Relaxed structures from a DFT study of interstitial H in amorphous In-Ga-Zn oxide (In:Ga:Zn = 1:3:6)

They can include metastable forms and reference structures, such as a clean host or a free molecule. Learned potentials proposed many of the starting structures, and made any amorphous part.

A periodic cell (Ga21HIn7O84Zn42, charge -1), relaxed in r2SCAN:
155
Lattice="12.3624 0 0 0 12.3624 0 0 0 12.3624" pbc="T T T"
Zn 10.547 8.346 0.047
Zn 11.32 3.084 0.279
O 4.386 10.721 0.26
Ga 6.778 4.028 0.404
In 2.777 8.072 0.508
Zn 8.113 10.357 0.483
O 8.719 8.461 0.688
Zn 10.639 12.147 0.702
Ga 5.534 9.321 0.833
Ga 1.159 0.869 0.939
O 7.391 2.353 0.855
Zn 5.766 1.275 1.031
O 7.692 5.505 0.953
O 2.497 3.6 1.182
Zn 3.546 5.267 1.193
O 0.053 11.772 1.2
Zn 9.827 5.476 1.36
O 9.926 3.535 1.482
O 5.284 4.427 1.518
O 11.936 5.479 1.477
O 2.857 0.661 1.576
O 0.193 2.234 1.746
O 11.592 8.715 1.733
O 2.05 9.865 1.68
Ga 3.34 11.241 1.663
O 6.71 10.332 1.79
O 9.279 0.383 1.9
Ga 0.288 7.138 1.873
O 4.354 8.323 1.855
Ga 8.866 2.191 2.015
O 2.223 6.428 2.068
Ga 0.284 10.182 2.084
Zn 0.934 4.308 2.205
Zn 3.6 2.412 2.308
Ga 6.253 5.6 2.609
Zn 8.62 8.066 2.593
O 5.384 1.462 2.89
O 6.847 7.271 3.075
O 9.602 6.407 3.184
O 8.929 9.905 3.325
O 4.165 11.11 3.294
O 7.289 4.36 3.535
Ga 0.05 2.1 3.62
Zn 4.095 9.185 3.62
Zn 7.014 10.059 3.696
O 8.48 1.954 3.836
O 0.349 7.219 3.78
O 12.277 10.399 3.905
In 9.047 12.196 3.884
O 0.411 3.851 4.048
Zn 2.321 6.66 3.969
Zn 6.64 2.603 4.056
O 3.505 3.051 4.148
O 4.935 5.808 4.076
Ga 5.131 0.035 4.168
O 1.309 0.853 4.192
O 10.982 1.347 4.445
Ga 8.47 5.479 4.392
Zn 10.425 9.57 4.466
Zn 11.111 6.429 4.591
O 6.916 11.943 4.552
O 5.716 9.159 4.742
O 2.703 8.441 4.76
Zn 0.762 8.898 4.756
Ga 5.98 7.273 4.872
Ga 2.718 1.612 5.11
Ga 4.032 4.546 5.081
Zn 12.063 12.077 5.051
Zn 9.708 2.654 5.263
O 9.79 4.615 5.331
O 10.145 11.302 5.394
O 2.547 5.535 5.483
O 4.134 0.588 5.615
O 7.522 6.491 5.607
O 10.429 8.053 5.604
O 6.652 2.225 5.947
In 0.932 4.377 6.053
Zn 7.201 0.401 6.403
O 1.848 2.531 6.449
O 11.959 5.903 6.434
O 4.923 7.506 6.448
Zn 8.61 7.726 6.623
Ga 2.9 8.396 6.621
O 0.85 8.981 6.724
O 7.777 9.402 6.717
O 4.544 4.214 6.887
In 5.71 9.523 7.027
Zn 9.307 10.53 7.037
O 0.074 12.087 6.994
Zn 10.23 5.166 7.14
O 9.808 2.458 7.191
O 3.596 9.978 7.232
Ga 6.086 3.229 7.335
In 11.499 7.806 7.503
O 6.004 11.617 7.506
Zn 4.374 6.112 7.615
O 8.704 12.328 7.584
Zn 1.156 1.153 7.724
Zn 10.572 0.745 7.836
Ga 0.311 10.461 7.824
Zn 4.5 0.36 7.965
O 7.462 4.268 8.049
O 9.669 6.869 8.002
O 2.798 7.207 8.015
O 10.913 9.824 8.118
Zn 2.904 3.193 8.3
O 1.298 4.377 8.274
O 2.872 1.254 8.562
Ga 8.971 3.278 8.594
O 5.542 2.117 8.692
Zn 1.37 6.218 8.662
O 12.108 1.869 8.84
Zn 7.412 11.477 8.857
O 10.305 4.512 9.051
O 5.393 8.949 9.157
Zn 12.089 3.722 9.342
In 3.392 9.99 9.347
O 1.28 10.3 9.342
Zn 6.982 5.519 9.401
O 5.057 5.855 9.403
O 12.296 7.14 9.424
O 8.466 9.975 9.514
O 10.675 12.121 9.623
Zn 9.826 6.378 9.925
O 4.221 11.786 9.882
Ga 10.211 10.326 10.001
O 8.323 2.523 10.125
Zn 7.084 8.809 10.145
Ga 6.394 2.048 10.331
O 3.239 3.407 10.319
O 7.896 6.897 10.253
O 7.12 0.28 10.407
Zn 12.187 0.838 10.463
Zn 3.302 1.053 10.532
Zn 4.593 7.547 10.474
Zn 0.732 8.671 10.504
Ga 4.433 4.705 10.729
In 9.137 0.712 10.812
O 2.891 8.575 10.831
O 6.149 3.937 11.024
O 11.329 9.339 11.007
O 0.109 4.019 11.302
Zn 5.572 11.606 11.254
O 1.489 1.233 11.49
O 5.082 1.365 11.649
H 6.78 10.444 11.55
Zn 1.868 3.283 11.684
Zn 12.198 5.896 11.73
O 10.851 1.39 11.84
O 3.771 6.034 11.803
O 10.312 6.394 11.831
O 5.981 8.124 11.845
O 9.454 11.231 11.845
Zn 7.649 7.074 12.191
O 0.839 7.463 12.336

A periodic cell (Ga21HIn7O84Zn42, charge -1), relaxed in HSE06:
155
Lattice="12.3624 0 0 0 12.3624 0 0 0 12.3624" pbc="T T T"
Zn 10.562 8.343 0.045
Zn 11.319 3.068 0.283
O 4.382 10.732 0.26
Ga 6.78 4.035 0.411
In 2.762 8.103 0.51
Zn 8.106 10.334 0.453
O 8.731 8.456 0.683
Zn 10.625 12.157 0.708
Ga 5.527 9.329 0.812
Ga 1.153 0.86 0.945
O 7.397 2.37 0.878
O 7.708 5.5 0.947
Zn 5.796 1.271 1.033
O 2.5 3.611 1.194
Zn 3.541 5.283 1.188
O 0.041 11.774 1.204
Zn 9.827 5.471 1.366
O 9.935 3.532 1.491
O 5.292 4.458 1.512
O 11.946 5.489 1.486
O 2.847 0.655 1.583
O 11.611 8.717 1.728
O 2.043 9.882 1.674
Ga 3.342 11.242 1.662
O 0.202 2.231 1.752
O 4.339 8.349 1.836
O 6.708 10.33 1.768
O 9.286 0.398 1.922
Ga 0.3 7.144 1.876
Ga 8.872 2.201 2.034
O 2.225 6.455 2.065
Ga 0.283 10.19 2.085
Zn 0.93 4.306 2.212
Zn 3.584 2.405 2.32
Ga 6.257 5.596 2.622
Zn 8.611 8.065 2.587
O 5.379 1.464 2.885
O 6.843 7.266 3.072
O 9.603 6.407 3.19
O 8.913 9.9 3.331
O 4.175 11.113 3.284
O 7.295 4.361 3.539
Ga 0.06 2.102 3.626
Zn 4.103 9.191 3.619
Zn 6.994 10.069 3.673
O 8.486 1.95 3.849
O 0.352 7.232 3.78
O 12.278 10.399 3.904
In 9.024 12.193 3.881
Zn 2.316 6.673 3.971
Zn 6.648 2.6 4.065
O 0.423 3.847 4.054
O 4.947 5.804 4.088
Ga 5.124 0.043 4.16
O 1.317 0.863 4.198
O 3.516 3.051 4.161
Ga 8.477 5.476 4.391
O 10.997 1.363 4.453
Zn 10.423 9.584 4.452
O 6.909 11.951 4.538
Zn 11.114 6.448 4.593
O 5.722 9.153 4.741
O 2.712 8.446 4.765
Zn 0.775 8.908 4.759
Ga 5.99 7.273 4.872
Zn 12.056 12.084 5.049
Ga 2.72 1.622 5.118
Ga 4.037 4.549 5.085
Zn 9.722 2.654 5.275
O 9.787 4.615 5.339
O 10.132 11.316 5.373
O 2.545 5.526 5.465
O 4.125 0.583 5.602
O 7.532 6.496 5.596
O 10.437 8.071 5.603
O 6.634 2.219 5.954
In 0.94 4.384 6.047
Zn 7.18 0.392 6.405
O 1.842 2.54 6.447
O 11.967 5.903 6.43
O 4.94 7.512 6.448
Zn 8.614 7.726 6.616
Ga 2.908 8.396 6.621
O 0.85 8.981 6.724
O 7.771 9.392 6.751
O 4.559 4.226 6.88
In 5.71 9.516 7.03
Zn 9.306 10.53 7.022
O 0.08 12.077 6.991
Zn 10.239 5.176 7.142
O 9.8 2.45 7.205
O 3.603 9.964 7.244
Ga 6.082 3.226 7.338
In 11.495 7.817 7.492
O 5.995 11.603 7.508
Zn 4.392 6.121 7.618
O 8.697 12.319 7.573
Zn 1.144 1.159 7.715
Zn 10.564 0.74 7.841
Ga 0.317 10.455 7.821
Zn 4.497 0.352 7.977
O 9.682 6.877 7.996
O 2.8 7.193 7.99
O 7.459 4.254 8.057
O 10.917 9.83 8.113
Zn 2.876 3.188 8.319
O 1.283 4.378 8.268
O 2.862 1.253 8.561
Ga 8.966 3.273 8.599
Zn 1.366 6.222 8.637
O 5.544 2.116 8.695
O 12.108 1.865 8.848
Zn 7.418 11.47 8.851
O 10.296 4.508 9.045
O 5.388 8.935 9.153
Zn 12.082 3.719 9.348
In 3.396 9.975 9.349
O 1.292 10.288 9.33
Zn 6.972 5.497 9.418
O 5.056 5.842 9.409
O 12.302 7.162 9.387
O 8.467 9.975 9.532
O 10.659 12.124 9.625
Zn 9.828 6.377 9.92
O 4.202 11.775 9.874
Ga 10.21 10.328 9.991
O 8.324 2.508 10.124
Zn 7.087 8.78 10.115
Ga 6.397 2.038 10.329
O 3.236 3.404 10.328
O 7.9 6.88 10.251
O 7.124 0.275 10.401
Zn 12.177 0.844 10.47
Zn 3.293 1.044 10.528
Zn 4.595 7.535 10.495
Zn 0.72 8.673 10.492
Ga 4.434 4.693 10.729
In 9.132 0.702 10.81
O 2.906 8.582 10.841
O 6.149 3.93 11.034
O 11.322 9.351 11.002
Zn 5.559 11.611 11.243
O 0.111 4.013 11.309
O 1.486 1.229 11.503
H 6.758 10.42 11.534
O 5.097 1.355 11.65
Zn 1.87 3.276 11.7
O 10.837 1.387 11.836
Zn 12.201 5.884 11.763
O 3.764 6.018 11.791
O 10.324 6.395 11.826
O 5.986 8.115 11.849
O 9.446 11.246 11.85
Zn 7.656 7.073 12.191
O 0.846 7.466 12.333

A periodic cell (Ga21HIn7O84Zn42, charge -1), relaxed in r2SCAN:
155
Lattice="12.3624 0 0 0 12.3624 0 0 0 12.3624" pbc="T T T"
Zn 11.122 3.054 0.263
Ga 6.477 4.092 0.282
O 4.542 10.755 0.254
In 2.882 8.113 0.427
O 7.079 12.295 0.412
O 7.354 2.634 0.918
O 7.314 5.571 0.928
O 8.917 8.077 0.883
Ga 5.652 9.351 0.85
Ga 1.17 0.946 0.954
Zn 5.909 1.294 1.032
O 2.392 3.631 1.106
H 7.056 11.531 1.053
O 0.086 11.835 1.088
Zn 10.554 12.304 1.125
Zn 3.434 5.285 1.155
Zn 10.004 5.753 1.279
Zn 8.746 10.029 1.289
O 12.029 5.596 1.419
O 2.898 0.717 1.496
O 9.933 3.838 1.513
O 2.118 9.918 1.511
O 5.079 4.284 1.589
O 11.715 8.765 1.607
Ga 3.384 11.296 1.576
O 0.093 2.26 1.746
Ga 0.418 7.222 1.804
O 4.451 8.343 1.798
O 6.883 10.203 1.847
O 2.286 6.594 2.031
Ga 0.363 10.26 1.955
Zn 0.82 4.248 2.128
Zn 3.687 2.538 2.212
Ga 8.507 3.113 2.265
Ga 6.168 5.515 2.568
Zn 8.542 7.789 2.79
O 5.323 1.479 2.885
O 6.764 7.158 3.114
O 4.137 11.091 3.232
O 9.639 6.235 3.287
O 8.963 9.606 3.281
O 7.379 4.256 3.403
In 9.589 0.105 3.486
Ga 12.345 2.152 3.633
Zn 4.194 9.174 3.57
O 8.516 1.96 3.717
O 0.369 7.286 3.731
Zn 7.166 10.199 3.826
O 0.027 10.421 3.797
O 0.338 3.91 3.996
Zn 2.292 6.645 3.952
Ga 5.042 0.021 4.144
O 1.246 0.867 4.09
Zn 6.593 2.376 4.07
O 3.391 3.052 4.096
O 4.984 5.67 4.122
Zn 10.564 9.6 4.308
Ga 8.455 5.378 4.482
O 6.82 12.006 4.502
O 10.991 1.459 4.621
Zn 11.145 6.518 4.556
O 2.785 8.421 4.701
Zn 0.883 8.963 4.67
O 5.805 9.153 4.724
Ga 5.964 7.23 4.864
Zn 12.145 12.075 5.05
Ga 2.633 1.608 5.057
Ga 3.955 4.488 5.076
O 10.214 11.327 5.18
Zn 9.522 2.509 5.477
O 9.599 4.427 5.492
O 2.485 5.513 5.457
O 4.064 0.623 5.581
O 7.511 6.462 5.62
O 10.414 8.133 5.562
O 6.791 2.268 5.948
In 0.837 4.357 6.002
Zn 7.211 0.345 6.3
O 11.827 5.867 6.343
O 1.749 2.502 6.408
O 4.902 7.493 6.405
Zn 8.621 7.742 6.571
Ga 2.92 8.328 6.576
O 0.877 8.892 6.641
O 7.811 9.421 6.806
Zn 9.4 10.542 6.759
O 4.512 4.185 6.875
In 5.699 9.555 6.931
O 0.345 11.982 6.893
Zn 10.127 5.114 7.194
O 3.574 9.931 7.183
Ga 6.086 3.225 7.313
O 9.678 2.411 7.393
In 11.501 7.778 7.425
O 5.95 11.634 7.411
O 8.715 12.226 7.45
Zn 4.39 6.089 7.578
Ga 0.427 10.39 7.734
Zn 1.089 1.145 7.772
Zn 4.481 0.394 7.979
O 9.663 6.887 7.981
O 2.777 7.122 7.951
O 10.952 9.867 8.006
Zn 10.347 0.759 8.13
O 7.421 4.229 8.13
Zn 2.815 3.227 8.243
O 1.115 4.318 8.2
O 2.828 1.32 8.582
O 5.491 2.104 8.621
Zn 1.35 6.143 8.596
Zn 7.432 11.376 8.698
Ga 8.862 3.217 8.812
O 12.015 1.734 8.935
O 10.212 4.484 9.113
O 5.495 9.024 9.056
Zn 11.981 3.631 9.335
O 12.292 7.105 9.332
In 3.427 10.01 9.286
O 1.305 10.187 9.295
O 5.058 6.004 9.373
Zn 6.936 5.454 9.494
O 8.468 10.058 9.709
Ga 10.28 10.254 9.803
O 10.43 12.104 9.835
Zn 9.86 6.377 9.892
Zn 7.222 8.679 9.903
O 4.137 11.822 9.88
O 6.954 0.134 10.194
O 3.045 3.7 10.209
Ga 6.325 1.994 10.259
O 8.209 2.363 10.289
O 7.922 6.844 10.262
Zn 4.754 7.687 10.441
Zn 0.761 8.607 10.438
Zn 3.191 1.054 10.529
Ga 4.33 4.866 10.648
Zn 11.921 0.828 10.66
O 3.042 8.603 10.773
O 6.027 4.029 10.884
O 11.326 9.272 10.86
In 8.769 0.333 11.266
O 12.329 3.963 11.298
Zn 5.489 11.831 11.314
O 1.386 1.287 11.477
O 5.006 1.546 11.588
Zn 1.772 3.295 11.609
Zn 12.276 5.876 11.671
O 6.178 8.398 11.731
O 10.405 6.401 11.751
O 3.964 6.16 11.89
O 10.562 1.327 12.037
Zn 7.626 7.115 12.187
O 0.949 7.456 12.189
Zn 10.611 8.37 12.325
O 9.591 11.061 12.349

A periodic cell (Ga21HIn7O84Zn42, charge -1), relaxed in HSE06:
155
Lattice="12.3624 0 0 0 12.3624 0 0 0 12.3624" pbc="T T T"
Zn 11.112 3.043 0.261
Ga 6.471 4.099 0.292
O 4.549 10.771 0.252
In 2.876 8.116 0.421
O 7.09 12.297 0.41
Ga 5.645 9.36 0.842
O 7.349 2.648 0.932
O 7.317 5.569 0.935
O 8.925 8.077 0.885
Ga 1.167 0.941 0.955
Zn 5.927 1.292 1.033
H 7.061 11.532 1.041
O 2.388 3.637 1.117
O 0.09 11.831 1.09
Zn 10.559 12.298 1.113
Zn 3.431 5.289 1.158
Zn 10.008 5.752 1.285
Zn 8.736 10.023 1.294
O 12.034 5.603 1.424
O 2.89 0.71 1.495
O 9.929 3.839 1.506
O 2.117 9.923 1.495
O 5.081 4.3 1.596
O 11.735 8.764 1.599
Ga 3.384 11.294 1.568
O 0.093 2.252 1.749
Ga 0.429 7.224 1.804
O 4.437 8.364 1.782
O 6.874 10.209 1.836
O 2.286 6.606 2.029
Ga 0.371 10.259 1.953
Zn 0.809 4.243 2.135
Zn 3.673 2.533 2.227
Ga 8.508 3.123 2.268
Ga 6.177 5.507 2.581
Zn 8.53 7.786 2.786
O 5.318 1.478 2.88
O 6.754 7.154 3.113
O 4.13 11.093 3.223
O 9.639 6.241 3.295
O 8.948 9.603 3.284
O 7.392 4.257 3.409
In 9.616 0.123 3.491
Ga 12.354 2.146 3.635
Zn 4.198 9.18 3.568
O 8.533 1.966 3.713
O 0.372 7.294 3.727
Zn 7.15 10.212 3.817
O 0.033 10.411 3.791
O 0.342 3.898 4.002
Zn 2.289 6.658 3.953
Ga 5.023 0.023 4.136
O 1.251 0.871 4.092
Zn 6.612 2.348 4.071
O 3.398 3.046 4.111
O 5 5.661 4.139
Zn 10.556 9.612 4.292
Ga 8.463 5.379 4.483
O 6.796 12.016 4.497
O 11.003 1.463 4.626
Zn 11.152 6.533 4.56
O 2.794 8.421 4.708
Zn 0.893 8.963 4.678
O 5.804 9.148 4.726
Ga 5.972 7.229 4.866
Ga 2.628 1.612 5.067
Ga 3.961 4.485 5.081
Zn 12.162 12.064 5.05
O 10.222 11.335 5.172
O 2.483 5.497 5.434
Zn 9.55 2.524 5.482
O 9.601 4.438 5.499
O 4.047 0.612 5.57
O 7.525 6.473 5.609
O 10.428 8.148 5.563
O 6.765 2.259 5.952
In 0.845 4.362 5.995
Zn 7.182 0.337 6.303
O 11.841 5.87 6.343
O 1.735 2.507 6.406
O 4.919 7.496 6.409
Zn 8.629 7.75 6.564
Ga 2.933 8.323 6.577
O 0.881 8.886 6.645
O 7.808 9.422 6.803
Zn 9.401 10.546 6.75
O 4.516 4.189 6.875
In 5.703 9.545 6.937
O 0.398 11.959 6.878
Zn 10.139 5.132 7.197
O 3.584 9.912 7.2
Ga 6.078 3.221 7.314
O 9.656 2.41 7.403
In 11.5 7.791 7.417
O 5.94 11.618 7.416
O 8.705 12.22 7.438
Zn 4.405 6.09 7.58
Ga 0.445 10.381 7.734
Zn 1.078 1.145 7.766
O 2.776 7.097 7.921
Zn 4.479 0.391 7.991
O 9.675 6.902 7.976
O 10.967 9.878 8.002
Zn 10.314 0.765 8.147
O 7.404 4.226 8.137
O 1.1 4.316 8.193
Zn 2.791 3.226 8.263
O 2.818 1.323 8.584
O 5.497 2.098 8.624
Zn 1.34 6.144 8.572
Zn 7.435 11.371 8.694
Ga 8.847 3.227 8.811
O 12.004 1.726 8.934
O 10.201 4.484 9.107
O 5.501 9.021 9.057
Zn 11.971 3.625 9.335
O 12.298 7.124 9.303
In 3.434 10.002 9.291
O 1.319 10.179 9.293
O 5.049 6.003 9.383
Zn 6.918 5.442 9.513
O 8.473 10.046 9.693
Ga 10.277 10.253 9.789
O 10.413 12.1 9.838
Zn 9.851 6.374 9.89
Zn 7.227 8.672 9.905
O 4.127 11.814 9.875
O 6.968 0.13 10.196
O 3.037 3.711 10.22
Ga 6.331 1.985 10.257
O 8.202 2.363 10.284
O 7.92 6.832 10.265
Zn 0.745 8.61 10.431
Zn 3.183 1.045 10.524
Zn 4.764 7.688 10.451
Zn 11.914 0.824 10.657
Ga 4.324 4.87 10.655
O 3.065 8.613 10.783
O 6.015 4.036 10.901
O 11.316 9.28 10.854
In 8.769 0.318 11.267
O 12.326 3.961 11.299
Zn 5.485 11.843 11.305
O 1.385 1.285 11.483
O 5.017 1.542 11.582
Zn 1.767 3.292 11.62
Zn 12.269 5.872 11.691
O 6.186 8.398 11.738
O 10.408 6.406 11.751
O 3.95 6.158 11.892
O 10.552 1.322 12.028
Zn 7.633 7.113 12.192
O 0.956 7.454 12.181
Zn 10.623 8.37 12.326
O 9.578 11.062 12.355

A periodic cell (Ga21In7O84Zn42), relaxed in r2SCAN:
154
Lattice="12.3624 0 0 0 12.3624 0 0 0 12.3624" pbc="T T T"
Zn 10.709 8.281 0.069
Zn 11.173 2.915 0.254
Ga 6.361 3.911 0.275
In 2.855 8.192 0.502
O 7.291 2.412 0.807
O 8.951 8.287 0.831
Ga 1.176 0.897 0.914
O 7.169 5.467 0.869
O 5.198 11.243 0.865
O 0.121 11.749 1.041
O 2.355 3.632 1.103
Zn 3.371 5.264 1.122
Ga 5.899 9.411 1.142
Zn 8.722 10.357 1.091
Zn 10.069 5.65 1.303
O 8.205 0.022 1.442
O 9.877 3.735 1.402
O 12.102 5.545 1.448
O 2.884 0.727 1.546
O 12.022 8.678 1.546
Zn 6.388 0.535 1.569
O 4.996 4.136 1.592
O 2.216 10.046 1.584
O 0.092 2.175 1.745
Ga 3.502 11.375 1.787
O 4.465 8.561 1.854
Ga 0.47 7.113 2.008
O 2.334 6.682 2.054
Ga 0.419 10.279 2.095
Zn 3.784 2.472 2.169
Ga 8.44 3.015 2.16
Zn 0.804 4.107 2.179
O 7.269 9.703 2.395
Ga 6.066 5.413 2.526
O 10.062 10.618 2.508
Zn 8.286 7.881 2.562
O 5.381 1.361 2.996
O 9.509 6.331 3.151
O 6.71 6.996 3.162
O 7.325 4.172 3.31
O 4.083 11.144 3.5
In 9.234 12.305 3.459
O 8.483 1.905 3.64
Ga 12.318 2.009 3.627
Zn 4.056 9.203 3.664
O 0.357 7.139 3.863
O 0.097 10.375 3.911
O 0.233 3.782 4.017
Zn 2.371 6.602 4.01
Zn 6.59 2.422 4.12
O 3.418 2.962 4.1
O 4.86 5.592 4.108
Zn 10.466 9.637 4.117
O 1.219 0.786 4.177
Ga 8.343 5.41 4.349
Ga 5.075 0.033 4.373
O 10.868 1.243 4.413
Zn 7.147 10.051 4.361
Zn 11.003 6.466 4.499
O 6.888 11.974 4.624
O 2.711 8.364 4.79
Zn 0.791 8.855 4.793
O 5.605 9.008 4.812
Ga 5.819 7.112 4.913
Ga 2.599 1.582 5.094
Ga 3.889 4.396 5.142
Zn 11.982 11.972 5.094
O 9.977 11.229 5.188
O 9.514 4.415 5.325
O 10.306 8.166 5.336
Zn 9.56 2.48 5.361
O 2.428 5.439 5.494
O 7.415 6.379 5.611
O 4.043 0.654 5.764
O 6.746 2.232 5.978
In 0.721 4.369 6.002
O 11.662 5.849 6.295
O 7.75 9.493 6.256
O 1.704 2.538 6.403
Zn 8.539 7.761 6.404
Zn 7.235 0.357 6.467
O 4.802 7.378 6.495
Ga 2.879 8.269 6.666
O 0.809 8.827 6.738
Zn 9.318 10.54 6.921
O 0.263 11.924 6.927
O 4.461 4.152 6.951
In 5.688 9.487 7.038
Zn 9.925 5.092 7.095
O 3.575 9.871 7.241
O 9.643 2.393 7.303
In 11.343 7.763 7.315
Ga 6.04 3.189 7.353
O 5.97 11.578 7.533
Zn 1.059 1.129 7.702
Zn 4.311 6.047 7.742
O 8.683 12.237 7.666
O 9.485 6.885 7.836
Ga 0.297 10.355 7.849
Zn 4.412 0.367 7.922
O 10.871 9.744 8.023
Zn 10.397 0.763 8.122
O 7.38 4.206 8.142
O 2.714 7.142 8.132
Zn 2.692 3.291 8.244
O 1.036 4.434 8.173
O 2.782 1.372 8.564
O 5.578 1.943 8.599
Zn 1.187 6.251 8.684
O 12.013 1.895 8.804
Ga 8.826 3.164 8.766
Zn 7.338 11.552 8.991
O 10.12 4.5 9.05
O 5.579 8.98 9.111
Zn 11.92 3.746 9.31
O 11.969 7.099 9.315
In 3.409 9.9 9.327
O 8.455 9.943 9.252
O 1.289 9.979 9.332
Zn 6.987 5.474 9.501
O 5.131 6.101 9.476
O 11.001 11.929 9.571
Zn 9.934 6.388 9.842
Ga 10.123 10.341 9.887
O 4.039 11.772 9.866
Zn 7.296 8.687 10.01
O 2.976 3.881 10.172
Ga 6.214 1.976 10.32
O 8.15 2.335 10.261
O 8 6.837 10.32
Zn 0.517 8.576 10.437
Zn 12.072 0.927 10.461
Zn 3.17 1.116 10.466
O 6.912 0.108 10.659
Ga 4.332 4.94 10.674
Zn 4.949 7.75 10.688
O 5.971 3.973 10.861
O 11.299 9.541 11.11
O 3.578 9.02 11.165
O 12.298 3.946 11.295
Zn 5.181 11.887 11.384
O 1.396 1.315 11.462
O 4.813 1.556 11.516
Zn 1.776 3.328 11.588
Zn 12.332 5.843 11.734
O 9.296 11.075 11.685
In 8.641 0.758 11.75
O 10.437 6.4 11.82
O 10.689 1.215 11.888
O 1.129 7.384 11.871
O 6.405 8.55 11.938
O 4.074 6.212 11.981
Zn 7.742 7.047 12.248
Zn 11.09 11.437 12.199
